Relaxed structures from a DFT study of CHCHCHCHCH adsorbed on Ir(111)

They can include metastable forms and reference structures, such as a clean host or a free molecule. Learned potentials proposed many of the starting structures, and made any amorphous part.

A slab (C5H5Ir96), relaxed in rev-vdW-DF2 with the first 64 atoms held:
106
Lattice="10.9144 0 0 -5.4572 9.4522 0 0 0 27.5" pbc="T T F"
Ir 1.364 0.788 6
Ir 4.093 0.788 6
Ir 6.822 0.788 6
Ir 9.55 0.788 6
Ir 0 3.151 6
Ir 2.729 3.151 6
Ir 5.457 3.151 6
Ir 8.186 3.151 6
Ir -1.364 5.514 6
Ir 1.364 5.514 6
Ir 4.093 5.514 6
Ir 6.822 5.514 6
Ir -2.729 7.877 6
Ir 0 7.877 6
Ir 2.729 7.877 6
Ir 5.457 7.877 6
Ir 0 0 8.228
Ir 2.729 0 8.228
Ir 5.457 0 8.228
Ir 8.186 0 8.228
Ir -1.364 2.363 8.228
Ir 1.364 2.363 8.228
Ir 4.093 2.363 8.228
Ir 6.822 2.363 8.228
Ir -2.729 4.726 8.228
Ir 0 4.726 8.228
Ir 2.729 4.726 8.228
Ir 5.457 4.726 8.228
Ir -4.093 7.089 8.228
Ir -1.364 7.089 8.228
Ir 1.364 7.089 8.228
Ir 4.093 7.089 8.228
Ir 0 1.575 10.456
Ir 2.729 1.575 10.456
Ir 5.457 1.575 10.456
Ir 8.186 1.575 10.456
Ir -1.364 3.938 10.456
Ir 1.364 3.938 10.456
Ir 4.093 3.938 10.456
Ir 6.822 3.938 10.456
Ir -2.729 6.301 10.456
Ir 0 6.301 10.456
Ir 2.729 6.301 10.456
Ir 5.457 6.301 10.456
Ir -4.093 8.665 10.456
Ir -1.364 8.665 10.456
Ir 1.364 8.665 10.456
Ir 4.093 8.665 10.456
Ir 1.364 0.788 12.684
Ir 4.093 0.788 12.684
Ir 6.822 0.788 12.684
Ir 9.55 0.788 12.684
Ir 0 3.151 12.684
Ir 2.729 3.151 12.684
Ir 5.457 3.151 12.684
Ir 8.186 3.151 12.684
Ir -1.364 5.514 12.684
Ir 1.364 5.514 12.684
Ir 4.093 5.514 12.684
Ir 6.822 5.514 12.684
Ir -2.729 7.877 12.684
Ir 0 7.877 12.684
Ir 2.729 7.877 12.684
Ir 5.457 7.877 12.684
Ir 1.364 2.359 14.887
Ir 4.098 2.36 14.896
Ir 6.827 2.358 14.894
Ir 9.549 2.358 14.888
Ir -2.712 4.74 14.909
Ir 0.008 4.737 14.91
Ir 2.732 4.735 14.9
Ir 5.466 4.731 14.893
Ir -4.084 7.084 14.903
Ir -1.357 7.085 14.903
Ir 1.363 7.078 14.909
Ir 4.086 7.082 14.901
Ir -2.715 9.431 14.908
Ir 0.002 9.428 14.915
Ir 2.701 9.423 14.934
Ir 5.455 9.433 14.898
Ir 0.009 1.55 17.075
Ir 2.731 1.581 17.067
Ir 5.473 1.631 17.067
Ir 8.207 1.581 17.077
Ir -1.353 3.879 17.067
Ir 1.385 3.866 17.064
Ir 4.114 3.933 17.079
Ir 6.835 3.942 17.08
Ir 5.477 6.287 17.085
Ir -4.104 8.66 17.073
Ir -1.382 8.729 17.115
Ir 4.125 8.658 17.075
Ir -2.69 6.297 17.2
Ir 2.745 6.272 17.177
Ir 1.382 8.724 17.192
Ir 0.034 6.189 17.272
C 1.461 6.472 18.782
C -1.356 6.593 18.774
C -1.185 8.026 19.127
C 1.393 7.887 19.199
C 0.149 8.588 19.319
H 1.548 5.701 19.563
H -1.46 5.859 19.589
H 5.645 0.127 19.78
H 2.229 8.294 19.781
H -1.957 8.488 19.757

A slab (C5H5Ir96), relaxed in rev-vdW-DF2 with the first 64 atoms held:
106
Lattice="10.9144 0 0 -5.4572 9.4522 0 0 0 27.5" pbc="T T F"
Ir 1.364 0.788 6
Ir 4.093 0.788 6
Ir 6.822 0.788 6
Ir 9.55 0.788 6
Ir 0 3.151 6
Ir 2.729 3.151 6
Ir 5.457 3.151 6
Ir 8.186 3.151 6
Ir -1.364 5.514 6
Ir 1.364 5.514 6
Ir 4.093 5.514 6
Ir 6.822 5.514 6
Ir -2.729 7.877 6
Ir 0 7.877 6
Ir 2.729 7.877 6
Ir 5.457 7.877 6
Ir 0 0 8.228
Ir 2.729 0 8.228
Ir 5.457 0 8.228
Ir 8.186 0 8.228
Ir -1.364 2.363 8.228
Ir 1.364 2.363 8.228
Ir 4.093 2.363 8.228
Ir 6.822 2.363 8.228
Ir -2.729 4.726 8.228
Ir 0 4.726 8.228
Ir 2.729 4.726 8.228
Ir 5.457 4.726 8.228
Ir -4.093 7.089 8.228
Ir -1.364 7.089 8.228
Ir 1.364 7.089 8.228
Ir 4.093 7.089 8.228
Ir 0 1.575 10.456
Ir 2.729 1.575 10.456
Ir 5.457 1.575 10.456
Ir 8.186 1.575 10.456
Ir -1.364 3.938 10.456
Ir 1.364 3.938 10.456
Ir 4.093 3.938 10.456
Ir 6.822 3.938 10.456
Ir -2.729 6.301 10.456
Ir 0 6.301 10.456
Ir 2.729 6.301 10.456
Ir 5.457 6.301 10.456
Ir -4.093 8.665 10.456
Ir -1.364 8.665 10.456
Ir 1.364 8.665 10.456
Ir 4.093 8.665 10.456
Ir 1.364 0.788 12.684
Ir 4.093 0.788 12.684
Ir 6.822 0.788 12.684
Ir 9.55 0.788 12.684
Ir 0 3.151 12.684
Ir 2.729 3.151 12.684
Ir 5.457 3.151 12.684
Ir 8.186 3.151 12.684
Ir -1.364 5.514 12.684
Ir 1.364 5.514 12.684
Ir 4.093 5.514 12.684
Ir 6.822 5.514 12.684
Ir -2.729 7.877 12.684
Ir 0 7.877 12.684
Ir 2.729 7.877 12.684
Ir 5.457 7.877 12.684
Ir 2.727 0 14.899
Ir 5.457 0.005 14.898
Ir 9.555 2.347 14.893
Ir 1.371 2.354 14.902
Ir 4.092 2.375 14.903
Ir 6.817 2.36 14.901
Ir 0.009 4.724 14.892
Ir 2.747 4.737 14.916
Ir 5.456 4.728 14.916
Ir 8.182 4.725 14.892
Ir -4.096 7.094 14.902
Ir -1.364 7.093 14.894
Ir 1.37 7.095 14.891
Ir 4.108 7.082 14.919
Ir 2.747 9.437 14.919
Ir 5.454 9.423 14.924
Ir 0.008 1.584 17.076
Ir 2.733 1.577 17.081
Ir 5.449 1.584 17.077
Ir 8.191 1.575 17.081
Ir -1.341 3.919 17.076
Ir 1.357 3.91 17.077
Ir 6.881 3.897 17.078
Ir -2.659 6.265 17.066
Ir -0.003 6.295 17.069
Ir 2.664 6.288 17.103
Ir -1.364 8.666 17.072
Ir 1.318 8.688 17.062
Ir 4.111 3.98 17.206
Ir -4.079 8.632 17.153
Ir 4.025 8.672 17.25
Ir 5.57 6.256 17.294
C 4.474 5.318 18.788
C 6.08 7.635 18.796
C 3.341 6.229 19.113
C 4.858 8.325 19.242
C 3.587 7.673 19.309
H 5.016 4.832 19.615
H -4.101 7.33 19.557
H 2.561 5.828 19.778
H 2.779 8.221 19.803
H 4.973 9.254 19.815

A slab (C5H5Ir96), relaxed in rev-vdW-DF2 with the first 64 atoms held:
106
Lattice="10.9144 0 0 -5.4572 9.4522 0 0 0 27.5" pbc="T T F"
Ir 1.364 0.788 6
Ir 4.093 0.788 6
Ir 6.822 0.788 6
Ir 9.55 0.788 6
Ir 0 3.151 6
Ir 2.729 3.151 6
Ir 5.457 3.151 6
Ir 8.186 3.151 6
Ir -1.364 5.514 6
Ir 1.364 5.514 6
Ir 4.093 5.514 6
Ir 6.822 5.514 6
Ir -2.729 7.877 6
Ir 0 7.877 6
Ir 2.729 7.877 6
Ir 5.457 7.877 6
Ir 0 0 8.228
Ir 2.729 0 8.228
Ir 5.457 0 8.228
Ir 8.186 0 8.228
Ir -1.364 2.363 8.228
Ir 1.364 2.363 8.228
Ir 4.093 2.363 8.228
Ir 6.822 2.363 8.228
Ir -2.729 4.726 8.228
Ir 0 4.726 8.228
Ir 2.729 4.726 8.228
Ir 5.457 4.726 8.228
Ir -4.093 7.089 8.228
Ir -1.364 7.089 8.228
Ir 1.364 7.089 8.228
Ir 4.093 7.089 8.228
Ir 0 1.575 10.456
Ir 2.729 1.575 10.456
Ir 5.457 1.575 10.456
Ir 8.186 1.575 10.456
Ir -1.364 3.938 10.456
Ir 1.364 3.938 10.456
Ir 4.093 3.938 10.456
Ir 6.822 3.938 10.456
Ir -2.729 6.301 10.456
Ir 0 6.301 10.456
Ir 2.729 6.301 10.456
Ir 5.457 6.301 10.456
Ir -4.093 8.665 10.456
Ir -1.364 8.665 10.456
Ir 1.364 8.665 10.456
Ir 4.093 8.665 10.456
Ir 1.364 0.788 12.684
Ir 4.093 0.788 12.684
Ir 6.822 0.788 12.684
Ir 9.55 0.788 12.684
Ir 0 3.151 12.684
Ir 2.729 3.151 12.684
Ir 5.457 3.151 12.684
Ir 8.186 3.151 12.684
Ir -1.364 5.514 12.684
Ir 1.364 5.514 12.684
Ir 4.093 5.514 12.684
Ir 6.822 5.514 12.684
Ir -2.729 7.877 12.684
Ir 0 7.877 12.684
Ir 2.729 7.877 12.684
Ir 5.457 7.877 12.684
Ir 9.557 2.348 14.891
Ir 1.374 2.361 14.897
Ir 4.106 2.385 14.919
Ir 6.83 2.355 14.9
Ir -2.726 4.726 14.886
Ir 0.015 4.726 14.892
Ir 2.736 4.746 14.909
Ir 5.459 4.736 14.892
Ir -1.359 7.088 14.898
Ir 1.385 7.092 14.914
Ir 4.09 7.088 14.922
Ir 6.804 7.076 14.921
Ir -2.73 9.446 14.891
Ir 0.006 9.445 14.886
Ir 2.733 9.432 14.913
Ir 5.443 9.436 14.924
Ir 5.49 1.541 17.073
Ir 0.032 1.588 17.077
Ir 2.758 1.568 17.075
Ir 8.203 1.595 17.071
Ir -1.347 3.921 17.078
Ir 1.349 3.912 17.08
Ir 4.109 3.886 17.088
Ir 6.868 3.905 17.069
Ir -2.7 6.283 17.076
Ir -0.031 6.263 17.068
Ir 1.356 8.636 17.145
Ir -4.028 8.675 17.061
Ir -1.346 8.659 17.068
Ir 5.542 6.272 17.194
Ir 4.179 8.713 17.247
Ir 2.67 6.285 17.339
C 4.054 5.654 18.682
C 2.113 7.687 18.809
H 4.014 4.661 19.198
C 4.976 6.614 19.24
C 3.254 8.507 19.232
C 4.606 8.039 19.303
H 1.378 7.374 19.564
H 8.487 0.004 19.734
H 5.33 8.69 19.802
H 5.719 6.276 19.972

A slab (C5H5Ir96), relaxed in rev-vdW-DF2 with the first 64 atoms held:
106
Lattice="10.9144 0 0 -5.4572 9.4522 0 0 0 27.5" pbc="T T F"
Ir 1.364 0.788 6
Ir 4.093 0.788 6
Ir 6.822 0.788 6
Ir 9.55 0.788 6
Ir 0 3.151 6
Ir 2.729 3.151 6
Ir 5.457 3.151 6
Ir 8.186 3.151 6
Ir -1.364 5.514 6
Ir 1.364 5.514 6
Ir 4.093 5.514 6
Ir 6.822 5.514 6
Ir -2.729 7.877 6
Ir 0 7.877 6
Ir 2.729 7.877 6
Ir 5.457 7.877 6
Ir 0 0 8.228
Ir 2.729 0 8.228
Ir 5.457 0 8.228
Ir 8.186 0 8.228
Ir -1.364 2.363 8.228
Ir 1.364 2.363 8.228
Ir 4.093 2.363 8.228
Ir 6.822 2.363 8.228
Ir -2.729 4.726 8.228
Ir 0 4.726 8.228
Ir 2.729 4.726 8.228
Ir 5.457 4.726 8.228
Ir -4.093 7.089 8.228
Ir -1.364 7.089 8.228
Ir 1.364 7.089 8.228
Ir 4.093 7.089 8.228
Ir 0 1.575 10.456
Ir 2.729 1.575 10.456
Ir 5.457 1.575 10.456
Ir 8.186 1.575 10.456
Ir -1.364 3.938 10.456
Ir 1.364 3.938 10.456
Ir 4.093 3.938 10.456
Ir 6.822 3.938 10.456
Ir -2.729 6.301 10.456
Ir 0 6.301 10.456
Ir 2.729 6.301 10.456
Ir 5.457 6.301 10.456
Ir -4.093 8.665 10.456
Ir -1.364 8.665 10.456
Ir 1.364 8.665 10.456
Ir 4.093 8.665 10.456
Ir 1.364 0.788 12.684
Ir 4.093 0.788 12.684
Ir 6.822 0.788 12.684
Ir 9.55 0.788 12.684
Ir 0 3.151 12.684
Ir 2.729 3.151 12.684
Ir 5.457 3.151 12.684
Ir 8.186 3.151 12.684
Ir -1.364 5.514 12.684
Ir 1.364 5.514 12.684
Ir 4.093 5.514 12.684
Ir 6.822 5.514 12.684
Ir -2.729 7.877 12.684
Ir 0 7.877 12.684
Ir 2.729 7.877 12.684
Ir 5.457 7.877 12.684
Ir 2.737 0 14.891
Ir 5.484 0.003 14.92
Ir 8.183 0.01 14.883
Ir 4.125 2.343 14.925
Ir 9.53 2.341 14.931
Ir 1.363 2.364 14.889
Ir 6.826 2.352 14.917
Ir 0.001 4.726 14.887
Ir 2.739 4.722 14.893
Ir 5.46 4.712 14.893
Ir 8.188 4.707 14.902
Ir -4.087 7.078 14.889
Ir -1.355 7.09 14.894
Ir 1.374 7.109 14.914
Ir 4.1 7.094 14.905
Ir 5.449 9.447 14.902
Ir 0.044 1.575 17.08
Ir 2.706 1.566 17.072
Ir 1.375 3.941 17.073
Ir -1.303 3.956 17.063
Ir 4.078 3.951 17.065
Ir -2.714 6.304 17.076
Ir 0.013 6.293 17.072
Ir 2.75 6.264 17.07
Ir 5.488 6.28 17.075
Ir -1.395 8.63 17.064
Ir 4.138 8.644 17.089
Ir -4.083 8.652 17.075
Ir 5.367 1.576 17.245
Ir 6.862 3.961 17.153
Ir 1.371 8.605 17.178
Ir 8.247 1.631 17.341
C 8.073 0.114 18.687
C 7.317 2.813 18.805
C 6.027 2.246 19.222
H 3.488 9.114 19.221
C 1.315 9.258 19.235
C 5.737 0.846 19.305
H 7.951 3.283 19.57
H 5.331 2.922 19.734
H 4.809 0.561 19.808
H 1.223 8.436 19.953

A slab (C5H5Ir96), relaxed in rev-vdW-DF2 with the first 64 atoms held:
106
Lattice="10.9144 0 0 -5.4572 9.4522 0 0 0 27.5" pbc="T T F"
Ir 1.364 0.788 6
Ir 4.093 0.788 6
Ir 6.822 0.788 6
Ir 9.55 0.788 6
Ir 0 3.151 6
Ir 2.729 3.151 6
Ir 5.457 3.151 6
Ir 8.186 3.151 6
Ir -1.364 5.514 6
Ir 1.364 5.514 6
Ir 4.093 5.514 6
Ir 6.822 5.514 6
Ir -2.729 7.877 6
Ir 0 7.877 6
Ir 2.729 7.877 6
Ir 5.457 7.877 6
Ir 0 0 8.228
Ir 2.729 0 8.228
Ir 5.457 0 8.228
Ir 8.186 0 8.228
Ir -1.364 2.363 8.228
Ir 1.364 2.363 8.228
Ir 4.093 2.363 8.228
Ir 6.822 2.363 8.228
Ir -2.729 4.726 8.228
Ir 0 4.726 8.228
Ir 2.729 4.726 8.228
Ir 5.457 4.726 8.228
Ir -4.093 7.089 8.228
Ir -1.364 7.089 8.228
Ir 1.364 7.089 8.228
Ir 4.093 7.089 8.228
Ir 0 1.575 10.456
Ir 2.729 1.575 10.456
Ir 5.457 1.575 10.456
Ir 8.186 1.575 10.456
Ir -1.364 3.938 10.456
Ir 1.364 3.938 10.456
Ir 4.093 3.938 10.456
Ir 6.822 3.938 10.456
Ir -2.729 6.301 10.456
Ir 0 6.301 10.456
Ir 2.729 6.301 10.456
Ir 5.457 6.301 10.456
Ir -4.093 8.665 10.456
Ir -1.364 8.665 10.456
Ir 1.364 8.665 10.456
Ir 4.093 8.665 10.456
Ir 1.364 0.788 12.684
Ir 4.093 0.788 12.684
Ir 6.822 0.788 12.684
Ir 9.55 0.788 12.684
Ir 0 3.151 12.684
Ir 2.729 3.151 12.684
Ir 5.457 3.151 12.684
Ir 8.186 3.151 12.684
Ir -1.364 5.514 12.684
Ir 1.364 5.514 12.684
Ir 4.093 5.514 12.684
Ir 6.822 5.514 12.684
Ir -2.729 7.877 12.684
Ir 0 7.877 12.684
Ir 2.729 7.877 12.684
Ir 5.457 7.877 12.684
Ir 4.105 2.346 14.911
Ir 6.816 2.349 14.897
Ir 1.37 2.362 14.915
Ir 9.536 2.355 14.898
Ir 0 4.737 14.895
Ir 2.726 4.739 14.909
Ir 5.452 4.717 14.89
Ir 8.185 4.725 14.9
Ir -4.089 7.084 14.906
Ir 1.365 7.091 14.912
Ir 4.084 7.079 14.893
Ir -2.72 9.442 14.894
Ir 0.005 9.443 14.913
Ir 2.716 9.437 14.899
Ir 5.446 9.438 14.897
Ir -1.349 7.095 14.952
Ir -0.028 1.55 17.08
Ir 2.672 1.582 17.07
Ir 8.183 1.563 17.072
Ir -1.387 3.91 17.073
Ir 1.353 3.875 17.067
Ir 4.113 3.938 17.079
Ir 6.814 3.92 17.078
Ir -2.751 6.277 17.088
Ir 5.451 6.286 17.075
Ir -4.123 8.646 17.075
Ir 4.09 8.648 17.072
Ir 1.374 8.657 17.134
Ir 5.467 1.593 17.181
Ir -0.03 6.264 17.204
Ir 2.766 6.279 17.189
Ir -1.403 8.646 17.199
C 4.533 0.772 18.764
C 1.577 5.887 18.763
C 0.72 8.282 19.116
C 0.579 6.795 19.233
C -0.64 8.901 19.227
H 3.748 1.326 19.312
H 1.655 4.925 19.305
H 1.488 8.727 19.777
H -0.119 6.427 20.001
H -1.309 8.478 19.993
